Relaxed point defects in Ga2Se5 (C2/m)

Each is one defect in a periodic cell, named by the atoms that it adds and removes. Nearby atoms may have rearranged, and its site needn't be the most stable one. Unless it was free, the lattice is the bulk crystal's, which may come from another functional.

One interstitial Cu atom (CuGa16Se40, atomic moments summing to 0.7 μB), loosely relaxed in r2SCAN+rVV10:
57
Lattice="5.3023 -7.5619 -7.4072 -5.3023 -7.5619 7.4072 -12.459 0 0.0406" pbc="T T T"
Se 5.281 -7.548 -7.383
Se -2.658 -7.094 -6.494
Se -5.262 -9.456 -4.522
Se 0.984 -7.563 -4.487
Ga -1.498 -7.496 -4.492
Se -5.265 -5.652 -4.459
Ga -7.742 -9.454 -4.406
Ga -7.739 -5.669 -4.378
Se -1.919 -9.452 -3.063
Ga -5.573 -11.331 -2.968
Ga 0.57 -9.453 -2.972
Ga -5.572 -7.578 -2.97
Se -8.062 -11.333 -2.86
Se -8.062 -7.575 -2.861
Se -1.828 -5.657 -2.899
Ga 0.639 -5.677 -2.932
Ga -5.585 -3.784 -2.902
Se -8.074 -3.784 -2.843
Se -4.41 -11.291 -0.929
Se -4.408 -7.616 -0.931
Se -4.349 -3.962 -0.915
Se -10.798 -13.212 -0.782
Se -10.831 -9.454 -0.837
Se -10.799 -5.695 -0.783
Se -10.8 -1.892 -0.76
Cu -5.093 -1.892 -0.282
Se -6.012 -13.121 -0.034
Se -0.032 -11.336 0.025
Se -6.148 -9.452 0.029
Se -0.036 -7.57 0.023
Se -6.012 -5.788 -0.037
Se -12.469 -3.795 0.081
Se -7.311 -1.892 0.316
Se -1.686 -13.229 0.92
Se -7.777 -11.268 0.868
Se -1.689 -9.453 0.924
Se -7.779 -7.638 0.868
Se -1.686 -5.68 0.919
Se -7.958 -4.251 0.913
Se -1.685 -1.89 0.891
Se -10.569 -5.693 2.947
Ga -6.8 -3.849 2.917
Se -4.318 -3.783 2.921
Ga -6.767 -11.329 2.989
Se -4.277 -11.33 2.981
Ga -13.031 -9.453 3.03
Se -10.547 -9.453 2.976
Ga -6.767 -7.577 2.989
Se -4.277 -7.574 2.981
Ga -13.043 -5.676 3.03
Se -7.163 -9.453 4.515
Ga -4.672 -9.452 4.51
Ga -10.888 -7.56 4.506
Se -7.132 -5.688 4.509
Ga -4.664 -5.668 4.477
Se -13.377 -7.562 4.564
Se -9.652 -7.384 6.493

One interstitial Cu atom (CuGa16Se40, charge +2, atomic moments summing to 0.7 μB), loosely relaxed in r2SCAN+rVV10:
57
Lattice="5.3023 -7.5619 -7.4072 -5.3023 -7.5619 7.4072 -12.459 0 0.0406" pbc="T T T"
Se -2.599 -7.589 -6.507
Se -5.379 -9.452 -4.495
Ga -7.887 -9.452 -4.41
Ga -1.487 -7.558 -4.412
Se 0.985 -7.585 -4.447
Ga -7.751 -5.655 -4.425
Se -5.261 -5.67 -4.428
Ga -5.681 -11.326 -2.958
Ga -5.68 -7.579 -2.956
Se -8.165 -11.364 -2.9
Se -1.895 -9.453 -2.919
Ga 0.609 -9.453 -2.89
Se -8.165 -7.542 -2.898
Se -1.867 -5.675 -2.939
Ga 0.617 -5.649 -2.946
Se -8.088 -3.787 -2.873
Ga -5.601 -3.771 -2.889
Se -4.567 -11.312 -0.858
Se -4.566 -7.594 -0.857
Se -4.338 -3.995 -0.903
Se -10.797 -13.28 -0.785
Se -10.754 -9.454 -0.785
Se -10.797 -5.627 -0.786
Se -10.814 -1.892 -0.814
Se -6.053 -13.107 -0.057
Se -6.053 -5.804 -0.054
Se -0.014 -3.861 -0.076
Se -12.453 -11.311 0.08
Se -6.344 -9.456 0.075
Se -12.459 -7.6 0.083
Se -6.635 -1.893 0.05
Cu -4.211 -1.89 0.298
Se -1.77 -1.891 0.813
Se -1.674 -13.189 0.857
Se -7.895 -11.357 0.859
Se -1.643 -9.453 0.878
Se -7.894 -7.549 0.86
Se -1.674 -5.72 0.855
Se -7.902 -3.757 0.903
Se -4.32 -11.34 2.934
Se -4.32 -7.568 2.934
Ga -6.806 -11.339 2.952
Ga -13.025 -9.453 3.021
Se -10.538 -9.454 2.994
Ga -6.805 -7.568 2.953
Ga -13.053 -5.688 2.98
Se -10.563 -5.672 2.976
Ga -6.789 -3.788 2.998
Se -4.317 -3.761 2.961
Se -7.19 -9.454 4.467
Ga -4.701 -9.454 4.46
Se -13.389 -7.556 4.533
Ga -10.902 -7.571 4.512
Se -7.169 -5.67 4.47
Ga -4.684 -5.697 4.462
Se -9.642 -7.348 6.501
Se -5.323 -7.486 7.334

One interstitial Ni atom (Ga16NiSe40, charge +2, atomic moments summing to 1.8 μB), loosely relaxed in r2SCAN+rVV10:
57
Lattice="5.3023 -7.5619 -7.4072 -5.3023 -7.5619 7.4072 -12.459 0 0.0406" pbc="T T T"
Se -2.632 -7.584 -6.476
Se -5.389 -9.454 -4.486
Se 0.943 -7.619 -4.486
Ga -7.891 -9.454 -4.393
Ga -1.535 -7.556 -4.377
Ga -7.746 -5.655 -4.399
Se -5.256 -5.65 -4.39
Ga 0.613 -5.64 -2.959
Se -8.16 -11.368 -2.876
Ga -5.679 -11.33 -2.944
Se -1.912 -9.454 -2.884
Ga 0.592 -9.454 -2.884
Ga -5.679 -7.579 -2.943
Se -8.16 -7.541 -2.875
Se -1.864 -5.651 -2.924
Ga -5.606 -3.751 -2.855
Se -8.092 -3.782 -2.847
Se -4.541 -11.343 -0.858
Se -4.541 -7.566 -0.858
Se -4.329 -3.882 -0.868
Se -10.798 -13.27 -0.803
Se -10.762 -9.455 -0.791
Se -10.797 -5.64 -0.804
Se -10.81 -1.894 -0.818
Se 0.009 -15.017 -0.067
Se 0.016 -3.893 -0.072
Se -6.049 -13.126 -0.025
Se -0.029 -11.307 0.033
Se -6.291 -9.456 0.038
Se -0.036 -7.604 0.038
Se -6.05 -5.785 -0.025
Se -6.631 -1.894 0.118
Ni -4.255 -1.889 0.624
Se -7.863 -11.366 0.825
Se -7.861 -7.542 0.825
Se -1.672 -13.187 0.885
Se -1.647 -9.455 0.893
Se -1.673 -5.724 0.883
Se -7.935 -3.763 0.934
Se -1.772 -1.893 0.857
Ga -6.799 -11.336 2.932
Se -4.31 -11.344 2.926
Ga -6.799 -7.575 2.933
Se -4.31 -7.566 2.928
Se -4.358 -3.729 2.923
Ga -13.033 -9.455 3.041
Se -10.552 -9.454 2.998
Ga -13.048 -5.691 3.006
Se -10.558 -5.697 3.017
Ga -6.835 -3.792 3.031
Se -7.187 -9.455 4.446
Ga -4.689 -5.707 4.45
Ga -4.696 -9.455 4.459
Se -7.167 -5.698 4.484
Se -13.395 -7.565 4.559
Ga -10.909 -7.596 4.552
Se -9.632 -7.462 6.538

One interstitial Ni atom (Ga16NiSe40, charge +4, atomic moments summing to 1.7 μB), loosely relaxed in r2SCAN+rVV10:
57
Lattice="5.3023 -7.5619 -7.4072 -5.3023 -7.5619 7.4072 -12.459 0 0.0406" pbc="T T T"
Se -2.588 -7.591 -6.506
Se -5.402 -9.454 -4.486
Se 0.952 -7.625 -4.475
Ga -7.919 -9.455 -4.41
Ga -1.528 -7.56 -4.381
Ga -7.728 -5.655 -4.386
Se -5.242 -5.645 -4.356
Ga 0.605 -5.64 -2.968
Se -8.186 -11.365 -2.891
Ga -5.698 -11.321 -2.941
Se -1.927 -9.455 -2.893
Ga 0.578 -9.456 -2.882
Ga -5.698 -7.588 -2.94
Se -8.186 -7.544 -2.891
Se -1.874 -5.651 -2.938
Se -8.095 -3.783 -2.846
Ga -5.593 -3.746 -2.819
Se -10.816 -13.29 -0.778
Se -4.557 -11.327 -0.838
Se -10.75 -9.456 -0.78
Se -4.554 -7.581 -0.838
Se -10.819 -5.621 -0.78
Se -4.308 -3.876 -0.819
Se -10.825 -1.891 -0.824
Se 0.001 -15.019 -0.092
Se 0.007 -3.893 -0.075
Se -6.096 -13.112 0.01
Se -0.057 -11.285 -0.018
Se -0.044 -7.627 0.005
Se -6.095 -5.802 0.014
Se -6.575 -1.894 0.048
Se -6.224 -9.456 0.052
Ni -4.261 -1.888 0.625
Se -7.866 -11.384 0.802
Se -7.867 -7.52 0.803
Se -1.816 -1.89 0.82
Se -1.644 -13.163 0.869
Se -1.626 -9.457 0.893
Se -1.646 -5.747 0.867
Se -7.89 -3.756 0.905
Se -4.306 -11.35 2.923
Ga -6.802 -11.335 2.919
Ga -6.802 -7.575 2.92
Se -4.305 -7.561 2.924
Se -4.349 -3.726 2.934
Se -10.531 -9.454 3.027
Ga -13.03 -5.692 3.019
Se -10.544 -5.701 3.048
Ga -6.829 -3.792 3.03
Ga -13.003 -9.454 3.072
Se -7.199 -9.456 4.425
Ga -4.711 -9.455 4.439
Ga -4.696 -5.708 4.441
Se -7.175 -5.7 4.472
Se -13.398 -7.562 4.561
Ga -10.897 -7.598 4.586
Se -9.612 -7.464 6.586

One interstitial Ni atom (Ga16NiSe40), loosely relaxed in r2SCAN+rVV10:
57
Lattice="5.3023 -7.5619 -7.4072 -5.3023 -7.5619 7.4072 -12.459 0 0.0406" pbc="T T T"
Se -2.641 -7.483 -6.522
Se -5.27 -9.448 -4.462
Ga -1.525 -7.557 -4.452
Se 0.953 -7.556 -4.495
Ga -7.754 -9.453 -4.421
Ga -7.744 -5.661 -4.401
Se -5.266 -5.643 -4.398
Ga 0.616 -9.497 -3.018
Se -8.091 -11.344 -2.892
Ga -5.619 -11.343 -2.936
Se -1.874 -9.46 -2.929
Se -8.11 -7.566 -2.889
Ga -5.622 -7.567 -2.933
Se -1.893 -5.678 -2.919
Ga 0.592 -5.682 -2.946
Se -8.127 -3.781 -2.861
Ga -5.644 -3.783 -2.797
Se -10.799 -13.221 -0.858
Se -10.798 -9.463 -0.866
Se -4.505 -7.621 -0.859
Se -4.314 -3.735 -0.872
Se -4.547 -11.328 -0.84
Se -10.793 -5.678 -0.825
Se -10.793 -1.88 -0.822
Se -0.002 -15.109 0.004
Se -6.231 -13.226 0.009
Se 0.005 -11.34 -0.015
Se -6.237 -9.516 0.016
Se -0.001 -7.573 0
Se -6.194 -5.878 0.039
Se -0.004 -3.78 -0.007
Se -6.23 -1.779 0.055
Se -8.087 -3.736 0.838
Se -1.667 -13.224 0.883
Se -7.914 -11.326 0.883
Se -1.667 -9.457 0.884
Se -7.947 -7.605 0.896
Se -1.668 -5.683 0.861
Se -1.67 -1.877 0.863
Ni -5.687 -3.851 1.053
Se -4.353 -11.342 2.948
Se -4.356 -7.566 2.92
Se -4.147 -3.789 2.879
Ga -6.839 -11.342 2.973
Ga -13.046 -9.461 3.007
Se -10.569 -9.476 3.012
Ga -6.833 -7.565 2.969
Ga -13.054 -5.672 2.985
Se -10.569 -5.678 2.954
Ga -7.077 -3.785 2.962
Ga -4.692 -5.627 4.4
Se -7.195 -9.444 4.494
Ga -4.71 -9.442 4.464
Se -13.42 -7.556 4.517
Ga -10.931 -7.562 4.488
Se -7.183 -5.661 4.493
Se -9.835 -7.49 6.569

One interstitial Ni atom (Ga16NiSe40, charge -2), loosely relaxed in r2SCAN+rVV10:
57
Lattice="5.3023 -7.5619 -7.4072 -5.3023 -7.5619 7.4072 -12.459 0 0.0406" pbc="T T T"
Se -2.583 -7.561 -6.491
Ga -7.795 -9.399 -4.596
Se -5.301 -9.477 -4.505
Ga -7.735 -5.679 -4.474
Se -5.234 -5.669 -4.456
Ga -1.486 -7.549 -4.416
Se 0.977 -7.53 -4.422
Ga -5.764 -11.342 -2.956
Ga -5.648 -7.592 -2.979
Se -1.833 -9.467 -2.921
Ga 0.685 -9.45 -2.901
Se -8.097 -7.548 -2.946
Se -1.875 -5.669 -2.891
Ga 0.636 -5.637 -2.883
Se -8.124 -3.785 -2.945
Ga -5.645 -3.786 -2.933
Se -8.173 -11.358 -2.648
Se -10.517 -13.122 -0.929
Se -4.571 -11.342 -0.907
Se -10.519 -9.55 -0.928
Se -4.567 -7.585 -0.89
Se -4.56 -3.786 -0.86
Se -10.731 -5.615 -0.807
Se -10.733 -1.943 -0.808
Se -12.063 -7.536 -0.137
Se -6.211 -13.224 0.021
Se -6.216 -9.464 0.018
Se -6.221 -5.688 0.007
Se -6.219 -1.879 0.007
Se -12.465 -11.338 0.087
Se -1.38 -3.768 0.385
Se -1.694 -1.228 0.724
Se -1.582 -13.141 0.792
Se -1.581 -9.534 0.795
Se -1.688 -6.31 0.751
Se -7.877 -11.345 0.913
Se -7.889 -7.567 0.918
Se -7.886 -3.783 0.868
Ni -14.326 -3.789 2.652
Ga -13.087 -5.739 2.848
Se -4.332 -11.344 2.937
Ga -13.034 -9.453 2.936
Se -10.596 -5.654 2.911
Ga -6.796 -3.783 2.941
Se -4.28 -3.782 2.948
Ga -6.796 -11.344 2.992
Se -10.533 -9.464 2.953
Ga -6.789 -7.576 2.992
Se -4.325 -7.593 2.988
Ga -10.943 -7.542 4.432
Se -7.18 -9.457 4.515
Ga -4.668 -9.488 4.523
Se -13.393 -7.594 4.477
Se -7.137 -5.659 4.488
Ga -4.619 -5.673 4.509
Se -9.866 -7.543 6.522
Se -17.365 -7.578 7.259

One interstitial Ni atom (Ga16NiSe40, charge -1, atomic moments summing to 0.6 μB), loosely relaxed in r2SCAN+rVV10:
57
Lattice="5.3023 -7.5619 -7.4072 -5.3023 -7.5619 7.4072 -12.459 0 0.0406" pbc="T T T"
Se -2.668 -7.408 -6.514
Se -5.278 -9.449 -4.467
Se 0.952 -7.552 -4.504
Ga -1.535 -7.545 -4.471
Ga -7.757 -9.453 -4.409
Ga -7.747 -5.664 -4.387
Se -5.274 -5.641 -4.38
Ga 0.616 -9.499 -3.033
Ga 0.593 -5.684 -2.951
Se -8.084 -11.344 -2.879
Ga -5.606 -11.343 -2.93
Se -1.871 -9.455 -2.948
Se -8.114 -7.567 -2.876
Ga -5.617 -7.573 -2.915
Se -1.886 -5.678 -2.914
Se -8.136 -3.781 -2.852
Ga -5.649 -3.784 -2.771
Se -10.801 -13.219 -0.87
Se -4.527 -11.34 -0.852
Se -10.8 -9.467 -0.877
Se -4.503 -7.684 -0.861
Se -4.297 -3.795 -0.867
Se -10.795 -5.682 -0.829
Se -10.796 -1.881 -0.826
Se -0.015 -15.107 -0.004
Se -6.226 -13.21 0.018
Se -12.442 -11.34 0.023
Se -6.225 -9.504 0.02
Se -0.012 -7.575 -0.008
Se -6.204 -5.826 0.033
Se -0.004 -3.78 -0.004
Se -6.247 -1.775 0.054
Se -8.079 -3.769 0.82
Se -1.663 -13.227 0.895
Se -7.926 -11.329 0.892
Se -1.663 -9.458 0.893
Se -7.944 -7.664 0.886
Se -1.667 -5.687 0.874
Se -1.671 -1.874 0.875
Ni -5.679 -3.807 1.055
Se -4.353 -11.341 2.944
Ga -6.834 -7.573 2.946
Se -4.35 -7.572 2.908
Se -10.577 -5.68 2.949
Ga -7.084 -3.783 2.944
Se -4.124 -3.786 2.869
Ga -6.847 -11.343 2.969
Ga -13.049 -9.46 3.018
Se -10.576 -9.48 3.03
Ga -13.057 -5.672 2.999
Ga -4.686 -5.626 4.382
Se -7.192 -9.442 4.493
Ga -4.711 -9.44 4.46
Se -13.423 -7.558 4.53
Ga -10.927 -7.556 4.502
Se -7.174 -5.665 4.471
Se -9.832 -7.452 6.568

One interstitial Ni atom (Ga16NiSe40, charge +1, atomic moments summing to 0.9 μB), loosely relaxed in r2SCAN+rVV10:
57
Lattice="5.3023 -7.5619 -7.4072 -5.3023 -7.5619 7.4072 -12.459 0 0.0406" pbc="T T T"
Se -2.597 -7.556 -6.525
Se 0.965 -7.56 -4.481
Ga -7.754 -9.453 -4.417
Se -5.26 -9.446 -4.437
Ga -1.504 -7.551 -4.433
Ga -7.746 -5.669 -4.423
Se -5.256 -5.667 -4.437
Ga 0.615 -9.483 -2.992
Se -8.103 -11.344 -2.889
Ga -5.637 -11.344 -2.923
Se -1.88 -9.452 -2.911
Se -8.111 -7.557 -2.891
Ga -5.628 -7.562 -2.932
Se -1.894 -5.676 -2.922
Ga 0.6 -5.675 -2.935
Se -8.109 -3.78 -2.888
Ga -5.631 -3.783 -2.894
Se -10.788 -9.466 -0.851
Se -4.34 -3.725 -0.931
Se -10.785 -13.219 -0.839
Se -4.558 -11.333 -0.823
Se -4.543 -7.556 -0.82
Se -10.785 -5.679 -0.817
Se -10.785 -1.879 -0.813
Se -0.002 -15.108 0.002
Se -6.224 -13.223 0.025
Se 0.004 -11.34 -0.014
Se -6.227 -9.544 0.035
Se -0.002 -7.572 -0.003
Se -6.261 -5.838 -0.049
Se -12.455 -3.779 0.04
Se -6.275 -1.814 -0.034
Se -1.674 -13.227 0.869
Se -7.911 -11.325 0.881
Se -1.674 -9.455 0.867
Se -7.902 -7.539 0.894
Se -1.663 -5.681 0.862
Se -8.111 -3.743 0.867
Se -1.664 -1.878 0.866
Ni -5.686 -3.848 1.062
Se -4.347 -11.341 2.949
Se -4.34 -7.561 2.933
Se -4.168 -3.794 2.91
Ga -6.825 -11.342 2.973
Ga -13.05 -9.452 2.983
Se -10.56 -9.451 2.972
Ga -6.807 -7.569 2.987
Ga -13.056 -5.671 2.987
Se -10.561 -5.678 2.973
Ga -7.091 -3.784 3.004
Ga -4.689 -5.645 4.432
Se -7.194 -9.444 4.49
Ga -4.701 -9.449 4.476
Se -13.42 -7.564 4.514
Ga -10.937 -7.563 4.483
Se -7.188 -5.669 4.509
Se -9.865 -7.542 6.598

One interstitial Ni atom (Ga16NiSe40, charge +3, atomic moments summing to 1 μB), loosely relaxed in r2SCAN+rVV10:
57
Lattice="5.3023 -7.5619 -7.4072 -5.3023 -7.5619 7.4072 -12.459 0 0.0406" pbc="T T T"
Se -2.582 -7.6 -6.558
Se 0.974 -7.545 -4.477
Se -5.248 -5.717 -4.507
Ga -7.798 -9.484 -4.372
Se -5.301 -9.466 -4.438
Ga -1.522 -7.547 -4.447
Ga -7.75 -5.698 -4.435
Ga -5.602 -3.778 -3.086
Ga 0.589 -5.652 -2.965
Ga -5.651 -11.348 -2.919
Se -1.877 -9.441 -2.918
Ga 0.601 -9.359 -2.906
Se -8.131 -7.55 -2.896
Ga -5.643 -7.568 -2.929
Se -1.891 -5.669 -2.928
Se -8.071 -3.782 -2.935
Se -8.145 -11.344 -2.822
Se -4.56 -3.793 -0.967
Se -10.725 -13.341 -0.793
Se -4.548 -11.342 -0.816
Se -10.722 -9.361 -0.798
Se -4.548 -7.577 -0.839
Se -10.775 -5.643 -0.821
Se -10.776 -1.917 -0.82
Se -12.224 -7.622 -0.106
Se -6.204 -13.207 -0.042
Se -6.161 -9.491 0.026
Se 0.001 -3.781 -0.005
Se -6.264 -1.803 0.066
Se -0.284 -11.344 0.151
Se -6.207 -5.759 0.157
Se -1.703 -13.204 0.836
Se -1.7 -9.485 0.844
Se -7.885 -11.334 0.86
Se -7.878 -7.52 0.851
Se -1.752 -5.628 0.919
Se -7.889 -3.791 0.872
Se -1.757 -1.942 0.914
Ni -3.256 -3.786 0.951
Se -4.323 -11.345 2.931
Se -10.551 -9.406 2.899
Se -4.331 -7.581 2.932
Ga -6.82 -11.339 2.958
Ga -13.05 -9.42 2.978
Ga -6.826 -7.578 2.97
Ga -13.099 -5.651 3.038
Se -10.605 -5.66 2.965
Ga -6.876 -3.784 2.98
Se -4.355 -3.779 3.063
Ga -4.715 -9.474 4.444
Se -7.195 -9.456 4.487
Se -13.431 -7.575 4.522
Ga -10.943 -7.556 4.483
Ga -4.701 -5.764 4.503
Se -7.178 -5.681 4.495
Se -9.846 -7.547 6.568
Se -17.558 -7.505 7.272

One interstitial C atom (CGa16Se40, charge +2), loosely relaxed in r2SCAN+rVV10:
57
Lattice="5.3023 -7.5619 -7.4072 -5.3023 -7.5619 7.4072 -12.459 0 0.0406" pbc="T T T"
Se -7.101 -7.552 -7.353
Se -2.717 -7.216 -6.37
Se 1.002 -7.565 -4.471
Ga -7.689 -9.454 -4.439
Se -5.19 -9.455 -4.445
Ga -1.457 -7.526 -4.382
Ga -7.707 -5.71 -4.44
Se -5.201 -5.659 -4.407
Se -8.055 -11.333 -2.895
Ga -5.581 -11.331 -2.922
Se -1.848 -9.452 -2.932
Ga 0.66 -9.452 -2.925
Se -8.052 -7.577 -2.892
Ga -5.578 -7.579 -2.922
Ga 0.679 -5.664 -2.922
Se -1.823 -5.643 -2.87
Se -8.101 -3.791 -2.93
Ga -5.638 -3.782 -2.944
Se -10.711 -13.212 -0.804
Se -4.48 -11.355 -0.829
Se -10.728 -9.451 -0.802
Se -4.475 -7.553 -0.829
Se -10.71 -5.689 -0.803
Se -4.594 -3.531 -0.778
Se -10.729 -1.891 -0.792
C -5.545 -1.895 -0.52
Se -7.349 -1.897 -0.186
Se -12.397 -11.343 0.043
Se -6.034 -9.456 -0.015
Se -12.407 -7.568 0.046
Se -6.266 -13.059 0.102
Se -6.255 -5.856 0.096
Se -12.393 -3.798 0.052
Se -1.642 -9.451 0.825
Se -1.631 -5.66 0.85
Se -1.629 -13.245 0.85
Se -7.811 -11.301 0.893
Se -7.811 -7.602 0.892
Se -1.608 -1.888 0.85
Se -8.014 -4.125 1.032
Se -4.263 -11.345 2.947
Ga -13.036 -9.454 2.943
Se -4.263 -7.559 2.947
Se -4.299 -3.776 2.936
Ga -6.734 -11.324 3.018
Se -10.53 -9.453 2.96
Ga -6.734 -7.581 3.016
Se -10.503 -5.687 2.999
Ga -13.009 -5.637 2.965
Ga -6.757 -3.816 3.024
Se -7.108 -9.451 4.523
Ga -4.61 -9.452 4.474
Se -13.403 -7.555 4.476
Ga -10.941 -7.563 4.463
Se -7.125 -5.699 4.535
Ga -4.623 -5.678 4.484
Se -9.903 -7.817 6.631

One interstitial C atom (CGa16Se40, charge +4), relaxed in r2SCAN+rVV10:
57
Lattice="5.3023 -7.5619 -7.4072 -5.3023 -7.5619 7.4072 -12.459 0 0.0406" pbc="T T T"
Se -2.75 -7.575 -6.429
Se -5.579 -9.453 -4.576
Se 0.904 -7.597 -4.455
Ga -1.567 -7.55 -4.352
Ga -7.736 -5.578 -4.392
Ga -8.074 -9.455 -4.332
Se -5.229 -5.635 -4.307
Ga -5.78 -11.306 -2.984
Ga -5.779 -7.6 -2.985
Ga 0.633 -5.688 -2.962
Se -8.268 -11.411 -2.899
Se -1.965 -9.455 -2.878
Ga 0.549 -9.453 -2.886
Se -8.267 -7.497 -2.903
Se -1.858 -5.63 -2.888
Se -8.04 -3.741 -2.786
Ga -5.573 -3.68 -2.845
Se -4.633 -11.247 -0.874
Se -4.633 -7.662 -0.875
Se -10.803 -1.89 -0.863
Se -10.77 -13.283 -0.79
Se -10.739 -9.454 -0.813
Se -10.769 -5.626 -0.791
Se -4.088 -3.593 -0.839
C -3.553 -1.892 -0.33
Se -12.377 -14.933 -0.061
Se -6.19 -9.454 -0.058
Se -12.371 -3.973 -0.059
Se -6.269 -13.044 0.022
Se -6.27 -5.864 0.022
Se -12.453 -11.264 0.1
Se -12.455 -7.643 0.1
Se -6.734 -1.892 0.341
Se -1.882 -1.893 0.63
Se -7.892 -11.534 0.823
Se -7.892 -7.374 0.821
Se -1.641 -13.136 0.885
Se -1.63 -9.454 0.883
Se -1.64 -5.77 0.884
Se -8.052 -3.77 0.978
Ga -6.735 -11.387 2.922
Se -4.269 -11.378 2.904
Se -10.525 -9.451 2.949
Ga -6.736 -7.521 2.921
Se -4.269 -7.529 2.902
Ga -13.032 -9.452 3.047
Ga -13.039 -5.764 3.014
Se -4.396 -3.748 2.954
Se -10.531 -5.71 3.101
Ga -6.868 -3.797 3.054
Se -7.148 -9.454 4.299
Ga -4.649 -9.453 4.397
Ga -4.669 -5.658 4.444
Se -7.16 -5.716 4.519
Ga -10.879 -7.663 4.565
Se -13.347 -7.601 4.621
Se -9.39 -7.753 6.568

One interstitial C atom (CGa16Se40), loosely relaxed in r2SCAN+rVV10:
57
Lattice="5.3023 -7.5619 -7.4072 -5.3023 -7.5619 7.4072 -12.459 0 0.0406" pbc="T T T"
Se 4.959 -7.494 -7.301
Se -2.636 -7.599 -6.451
Se -5.277 -5.819 -4.456
Se -5.256 -9.596 -4.381
Ga -1.564 -7.552 -4.36
Se 0.914 -7.59 -4.444
Ga -7.765 -5.806 -4.427
Ga -7.72 -9.845 -4.215
Se -8.16 -7.758 -2.973
Ga -5.625 -3.895 -2.962
Ga -5.665 -7.702 -2.903
Ga 0.658 -5.681 -2.945
Se -1.824 -5.622 -2.851
Se -8.1 -3.928 -2.888
Ga -5.554 -11.523 -2.846
Se -1.962 -9.395 -2.777
Ga 0.537 -9.408 -2.843
Se -7.952 -11.662 -2.68
Se -10.468 -1.785 -1.099
Se -10.638 -9.523 -0.852
Se -10.56 -5.628 -0.903
Se -10.812 -13.338 -0.79
Se -4.496 -11.428 -0.751
Se -4.59 -7.553 -0.824
Se -4.633 -3.839 -0.841
Se -11.702 -3.652 -0.329
Se -12.068 -11.244 -0.106
Se -6.243 -5.672 -0.036
Se -6.154 -13.25 0.061
Se -6.292 -9.475 0.077
Se -6.369 -1.894 0.081
Se -2.127 -1.715 0.317
Se -0.433 -7.409 0.509
Se -1.742 -13.289 0.885
Se -7.898 -11.377 0.91
Se -1.667 -9.367 0.933
Se -7.95 -7.643 0.855
Se -7.958 -3.769 0.959
Se -1.884 -4.669 1.18
C -1.543 -2.881 1.573
Ga -12.964 -5.937 2.734
Se -4.323 -7.432 2.836
Ga -6.76 -11.364 2.948
Se -4.271 -11.38 2.878
Ga -6.812 -7.506 2.889
Se -10.459 -5.754 2.93
Ga -13.024 -9.592 3.039
Se -10.541 -9.549 2.951
Se -4.508 -3.733 3.037
Ga -6.954 -3.738 3.088
Ga -4.579 -9.383 4.278
Se -7.056 -9.421 4.396
Ga -10.914 -7.635 4.439
Se -13.396 -7.642 4.453
Se -7.248 -5.713 4.52
Ga -4.759 -5.666 4.501
Se -9.919 -7.582 6.556

One interstitial C atom (CGa16Se40, charge -2), loosely relaxed in r2SCAN+rVV10:
57
Lattice="5.3023 -7.5619 -7.4072 -5.3023 -7.5619 7.4072 -12.459 0 0.0406" pbc="T T T"
Se -2.836 -7.266 -6.67
Ga -1.539 -7.843 -4.799
Se 0.991 -7.615 -4.557
Se -5.423 -9.403 -4.46
Se -5.298 -5.619 -4.465
Ga -7.849 -9.387 -4.358
Ga -7.744 -5.597 -4.361
Se -1.886 -5.85 -3.154
Se -1.866 -9.579 -3.025
Ga 0.556 -9.488 -3.041
Ga 0.527 -5.751 -3.046
Se -8.164 -11.319 -2.87
Ga -5.648 -11.281 -2.887
Ga -5.628 -7.511 -2.922
Ga -5.5 -3.744 -2.875
Se -8.154 -7.478 -2.839
Se -8.009 -3.727 -2.774
Se -4.334 -7.745 -1.052
Se -4.021 -3.874 -1.057
Se -10.817 -13.202 -0.883
Se -4.5 -11.322 -0.887
Se -10.817 -9.458 -0.909
Se -10.858 -5.677 -0.904
Se -10.868 -1.866 -0.857
Se -6.112 -9.311 -0.064
Se -0.043 -15.082 -0.005
Se -6.308 -13.262 -0.017
Se -0.013 -11.322 -0.016
Se -0.023 -7.57 -0.029
Se -0.043 -3.773 -0.029
Se -5.385 -5.281 0.35
Se -7.918 -11.2 0.81
Se -7.766 -7.438 0.816
Se -6.398 -2.296 0.783
Se -1.684 -13.191 0.923
Se -1.666 -9.466 0.921
Se -1.669 -5.699 0.868
Se -1.694 -1.847 0.878
Se -8.512 -3.425 0.989
C -5.665 -3.924 1.742
Ga -6.851 -11.449 2.845
Se -4.329 -11.382 2.899
Ga -6.842 -7.648 2.897
Se -4.327 -7.62 2.921
Ga -7.301 -4.019 2.925
Se -4.039 -3.78 2.876
Ga -13.001 -9.438 3.027
Se -10.538 -9.4 2.982
Ga -13.07 -5.645 3.002
Se -10.61 -5.648 2.993
Se -7.208 -9.542 4.42
Ga -4.747 -9.513 4.415
Ga -4.71 -5.696 4.379
Se -13.437 -7.542 4.511
Se -7.169 -5.796 4.529
Ga -10.924 -7.538 4.575
Se -9.893 -7.503 6.62
